Relaxed structures: C2/m CuAl(001) on F-43m BeTe(100)

4 cells of CuAl(001) on 6 of BeTe(100), with [010] along [01-1]; the film is strained by +0.4% and −1.7% in the plane and +0.5% along its normal. The learned potential PET-MAD placed the film on the substrate, for up to three pairs of terminations. DFT then relaxed up to 6 Å on each side of the interface, with the rest of the substrate held and the rest of the film rigid, and the same atoms of each slab alone.

The strained slab of C2/m CuAl(001) alone (60 Al and 60 Cu atoms), relaxed in r2SCAN+rVV10:
120
Lattice="0 7.983 0 -11.9745 -3.9915 0 0 0 28.8" pbc="T T F"
Al -8.555 -1.987 6.735
Al -2.567 0.009 6.735
Al -8.555 2.005 6.735
Al -2.567 4.001 6.735
Cu -9.957 0.011 6.752
Cu -3.969 2.007 6.752
Cu -9.957 4.003 6.752
Cu -3.969 5.998 6.752
Al -11.338 -1.983 6.888
Al -5.351 0.012 6.888
Al -11.338 2.008 6.888
Al -5.351 4.004 6.888
Cu -6.182 -1.982 7.945
Cu -7.753 0.01 7.871
Cu -0.195 0.013 7.946
Cu -6.182 2.009 7.946
Cu -1.766 2.005 7.871
Cu -7.753 4.001 7.871
Cu -0.195 4.005 7.946
Cu -1.766 5.997 7.871
Al -10.063 0.015 9.236
Al -4.076 2.01 9.236
Al -10.063 4.006 9.236
Al -4.076 6.002 9.236
Al -8.04 -1.984 9.476
Al -2.053 0.011 9.476
Al -8.04 2.007 9.476
Al -2.053 4.003 9.476
Al -6.06 0.018 9.726
Al -0.072 2.014 9.726
Al -6.06 4.009 9.726
Al -0.072 6.005 9.726
Cu -9.938 -1.983 10.935
Cu -3.95 0.013 10.935
Cu -9.938 2.009 10.935
Cu -3.95 4.005 10.935
Cu -8.31 0.01 10.99
Cu -2.322 2.006 10.99
Cu -8.31 4.002 10.99
Cu -2.322 5.997 10.99
Al -7.55 -1.984 12.302
Al -10.646 0.012 12.252
Cu -6.103 0.011 12.277
Al -1.563 0.011 12.302
Al -7.55 2.007 12.302
Al -4.659 2.008 12.252
Cu -0.116 2.006 12.277
Al -10.646 4.004 12.252
Cu -6.103 4.002 12.277
Al -1.563 4.003 12.302
Al -4.659 6 12.252
Cu -0.116 5.998 12.277
Cu -9.879 -1.976 13.553
Cu -8.254 0.001 13.638
Cu -3.892 0.019 13.553
Cu -9.879 2.015 13.553
Cu -2.267 1.997 13.638
Cu -8.254 3.993 13.638
Cu -3.892 4.011 13.553
Cu -2.267 5.989 13.638
Al -6.151 0.026 14.864
Al -0.164 2.022 14.864
Al -6.151 4.017 14.864
Al -0.164 6.013 14.864
Al -10.135 0.013 15.095
Al -4.148 2.009 15.095
Al -10.135 4.004 15.095
Al -4.148 6 15.095
Al -8.133 -2.001 15.331
Al -2.145 -0.005 15.331
Al -8.133 1.991 15.331
Al -2.145 3.987 15.331
Cu -10.388 -1.991 16.641
Cu -6.027 -1.975 16.551
Cu -4.4 0.004 16.641
Cu -0.04 0.02 16.551
Cu -10.388 2 16.641
Cu -6.027 2.016 16.551
Cu -4.4 3.996 16.641
Cu -0.04 4.012 16.551
Cu -8.178 -1.984 17.898
Al -9.614 0.01 17.944
Al -6.741 0.015 17.885
Cu -2.191 0.012 17.898
Cu -8.178 2.007 17.898
Al -3.627 2.006 17.944
Al -0.754 2.011 17.885
Al -9.614 4.002 17.944
Al -6.741 4.007 17.885
Cu -2.191 4.003 17.898
Al -3.627 5.997 17.944
Al -0.754 6.003 17.885
Cu -10.36 -1.984 19.187
Cu -5.992 -1.983 19.169
Cu -4.373 0.012 19.187
Cu -0.004 0.013 19.169
Cu -10.36 2.008 19.187
Cu -5.992 2.008 19.169
Cu -4.373 4.003 19.187
Cu -0.004 4.004 19.169
Al -8.29 -1.984 20.486
Al -2.302 0.012 20.486
Al -8.29 2.008 20.486
Al -2.302 4.004 20.486
Al -6.087 0.013 20.817
Al -0.1 2.009 20.817
Al -6.087 4.005 20.817
Al -0.1 6 20.817
Al -10.212 0.012 20.934
Al -4.225 2.008 20.934
Al -10.212 4.003 20.934
Al -4.225 5.999 20.934
Cu -8.093 0.012 22.014
Cu -2.105 2.007 22.014
Cu -8.093 4.003 22.014
Cu -2.105 5.999 22.014
Cu -6.469 -1.984 22.076
Cu -0.481 0.012 22.076
Cu -6.469 2.008 22.076
Cu -0.481 4.003 22.076
